Relaxed crystal structures

BaSr3O4 (Pm-3m), relaxed in r2SCAN+rVV10:
{"group": "Pm-3m", "cell": {"a": 5.251}, "sites": [["Ba", "1a", 0, 0, 0], ["Sr", "3c", 0, 0.5, 0.5], ["O", "1b", 0.5, 0.5, 0.5], ["O", "3d", 0.5, 0, 0]]}

RbBaTaO4 (P4/nmm), relaxed in r2SCAN+rVV10:
{"group": "P4/nmm", "origin": 2, "cell": {"a": 4.022, "c": 13.916}, "sites": [["Rb", "2c", 0.25, 0.25, 0.5907], ["Ba", "2c", 0.25, 0.25, 0.9015], ["Ta", "2c", 0.25, 0.25, 0.2487], ["O", "4f", 0.75, 0.25, 0.2377], ["O", "2c", 0.25, 0.25, 0.096], ["O", "2c", 0.25, 0.25, 0.3818]]}

RbBaTaO4 (P4/nmm), relaxed in r2SCAN:
{"group": "P4/nmm", "origin": 2, "cell": {"a": 4.035, "c": 14.027}, "sites": [["Rb", "2c", 0.25, 0.25, 0.5916], ["Ba", "2c", 0.25, 0.25, 0.9015], ["Ta", "2c", 0.25, 0.25, 0.2477], ["O", "4f", 0.75, 0.25, 0.2369], ["O", "2c", 0.25, 0.25, 0.0961], ["O", "2c", 0.25, 0.25, 0.3798]]}

CsBaTaO4 (P4/nmm), relaxed in r2SCAN+rVV10:
{"group": "P4/nmm", "origin": 2, "cell": {"a": 4.042, "c": 14.54}, "sites": [["Cs", "2c", 0.25, 0.25, 0.5926], ["Ba", "2c", 0.25, 0.25, 0.9055], ["Ta", "2c", 0.25, 0.25, 0.2365], ["O", "4f", 0.75, 0.25, 0.2266], ["O", "2c", 0.25, 0.25, 0.0913], ["O", "2c", 0.25, 0.25, 0.3639]]}

Cs5Ba4Ta4O16 (Cmmm), relaxed in r2SCAN+rVV10:
{"group": "Cmmm", "cell": {"a": 5.708, "b": 37.183, "c": 5.707}, "sites": [["Cs", "2a", 0, 0, 0], ["Cs", "4j", 0, 0.0905, 0.5], ["Cs", "4i", 0, 0.4095, 0], ["Ba", "4j", 0, 0.213, 0.5], ["Ba", "4i", 0, 0.2869, 0], ["Ta", "4i", 0, 0.1572, 0], ["Ta", "4j", 0, 0.3426, 0.5], ["O", "4i", 0, 0.1072, 0], ["O", "4j", 0, 0.3921, 0.5], ["O", "4i", 0, 0.2141, 0], ["O", "4j", 0, 0.2856, 0.5], ["O", "16r", 0.2498, 0.1613, 0.2497]]}

Cs5KBa3Ta4O16 (Amm2), no spin, relaxed in r2SCAN+rVV10:
{"group": "Amm2", "cell": {"a": 5.741, "b": 5.743, "c": 32.505}, "sites": [["Cs", "2a", 0, 0, 0], ["Cs", "2b", 0.5, 0, 0.0739], ["Cs", "2b", 0.5, 0, 0.9221], ["Cs", "2a", 0, 0, 0.4221], ["Cs", "2a", 0, 0, 0.5732], ["K", "2b", 0.5, 0, 0.2033], ["Ba", "2b", 0.5, 0, 0.7857], ["Ba", "2a", 0, 0, 0.2859], ["Ba", "2a", 0, 0, 0.7035], ["Ta", "2a", 0, 0, 0.1438], ["Ta", "2a", 0, 0, 0.8507], ["Ta", "2b", 0.5, 0, 0.3505], ["Ta", "2b", 0.5, 0, 0.6432], ["O", "2a", 0, 0, 0.0844], ["O", "2a", 0, 0, 0.9091], ["O", "2b", 0.5, 0, 0.4086], ["O", "2b", 0.5, 0, 0.5851], ["O", "2a", 0, 0, 0.2056], ["O", "2a", 0, 0, 0.7877], ["O", "2b", 0.5, 0, 0.2888], ["O", "2b", 0.5, 0, 0.7058], ["O", "8f", 0.2466, 0.2523, 0.1451], ["O", "8f", 0.249, 0.2491, 0.8478]]}

Rb5Ba4Ta4O16 (Cmmm), relaxed in r2SCAN+rVV10:
{"group": "Cmmm", "cell": {"a": 5.689, "b": 33.837, "c": 5.689}, "sites": [["Rb", "2a", 0, 0, 0], ["Rb", "4j", 0, 0.0834, 0.5], ["Rb", "4i", 0, 0.4166, 0], ["Ba", "4j", 0, 0.2095, 0.5], ["Ba", "4i", 0, 0.2905, 0], ["Ta", "4i", 0, 0.1476, 0], ["Ta", "4j", 0, 0.3522, 0.5], ["O", "4i", 0, 0.0922, 0], ["O", "4j", 0, 0.4064, 0.5], ["O", "4i", 0, 0.2102, 0], ["O", "4j", 0, 0.2891, 0.5], ["O", "16r", 0.2496, 0.1522, 0.2494]]}

Cs5Ba4Nb4O16 (Cmmm), relaxed in r2SCAN+rVV10:
{"group": "Cmmm", "cell": {"a": 5.763, "b": 34.176, "c": 5.763}, "sites": [["Cs", "2a", 0, 0, 0], ["Cs", "4j", 0, 0.0824, 0.5], ["Cs", "4i", 0, 0.4176, 0], ["Ba", "4j", 0, 0.2095, 0.5], ["Ba", "4i", 0, 0.2905, 0], ["Nb", "4i", 0, 0.1503, 0], ["Nb", "4j", 0, 0.3495, 0.5], ["O", "4i", 0, 0.0954, 0], ["O", "4j", 0, 0.4032, 0.5], ["O", "4i", 0, 0.2114, 0], ["O", "4j", 0, 0.288, 0.5], ["O", "16r", 0.2496, 0.1541, 0.2494]]}

Cs3Ba2Nb2O8 (Cmcm), relaxed in r2SCAN+rVV10:
{"group": "Cmcm", "cell": {"a": 5.767, "b": 40.773, "c": 5.768}, "sites": [["Cs", "4c", 0, 0.2063, 0.25], ["Cs", "4c", 0, 0.8595, 0.25], ["Cs", "4c", 0, 0.6405, 0.25], ["Ba", "4c", 0, 0.966, 0.25], ["Ba", "4c", 0, 0.534, 0.25], ["Nb", "4c", 0, 0.0834, 0.25], ["Nb", "4c", 0, 0.4167, 0.25], ["O", "4c", 0, 0.1295, 0.25], ["O", "4c", 0, 0.3715, 0.25], ["O", "4c", 0, 0.0323, 0.25], ["O", "4c", 0, 0.4682, 0.25], ["O", "16h", 0.2494, 0.0804, 0.0004]]}

Cs5Ba4Nb4O16 (Cmcm), relaxed in r2SCAN+rVV10:
{"group": "Cmcm", "cell": {"a": 5.756, "b": 69.642, "c": 5.756}, "sites": [["Cs", "4c", 0, 0.224, 0.25], ["Cs", "4c", 0, 0.8143, 0.25], ["Cs", "4c", 0, 0.6857, 0.25], ["Cs", "4c", 0, 0.0195, 0.25], ["Cs", "4c", 0, 0.4805, 0.25], ["Ba", "4c", 0, 0.8768, 0.25], ["Ba", "4c", 0, 0.6232, 0.25], ["Ba", "4c", 0, 0.0835, 0.25], ["Ba", "4c", 0, 0.4165, 0.25], ["Nb", "4c", 0, 0.1523, 0.25], ["Nb", "4c", 0, 0.3477, 0.25], ["Nb", "4c", 0, 0.9456, 0.25], ["Nb", "4c", 0, 0.5544, 0.25], ["O", "4c", 0, 0.1794, 0.25], ["O", "4c", 0, 0.3212, 0.25], ["O", "4c", 0, 0.1225, 0.25], ["O", "4c", 0, 0.3777, 0.25], ["O", "4c", 0, 0.9153, 0.25], ["O", "4c", 0, 0.5847, 0.25], ["O", "4c", 0, 0.972, 0.25], ["O", "4c", 0, 0.528, 0.25], ["O", "16h", 0.2495, 0.1506, 0.0005], ["O", "16h", 0.2499, 0.0564, 0.0001]]}

Cs5Ba4Nb4O16 (P-1), relaxed in r2SCAN+rVV10:
{"group": "P-1", "cell": {"a": 8.145, "b": 6.197, "c": 14.214, "alpha": 77.7, "beta": 98.22, "gamma": 92.69}, "sites": [["Cs", "1f", 0.5, 0, 0.5], ["Cs", "2i", 0.6411, 0.2754, 0.9368], ["Cs", "2i", 0.1276, 0.3859, 0.6237], ["Ba", "2i", 1.0533, 0.2237, 0.1564], ["Ba", "2i", 0.5385, 0.1466, 0.2121], ["Nb", "2i", 0.1948, 0.2734, 0.9239], ["Nb", "2i", 0.6695, 0.3584, 0.6789], ["O", "2i", -0.0127, 0.2892, 0.9557], ["O", "2i", 0.3285, 0.2358, 0.0444], ["O", "2i", 0.2232, 0.0399, 0.8645], ["O", "2i", 0.2377, 0.5445, 0.8455], ["O", "2i", 0.4597, 0.2273, 0.667], ["O", "2i", 0.7497, 0.4139, 0.5632], ["O", "2i", 0.7841, 0.1318, 0.7665], ["O", "2i", 0.6739, 0.6064, 0.7378]]}
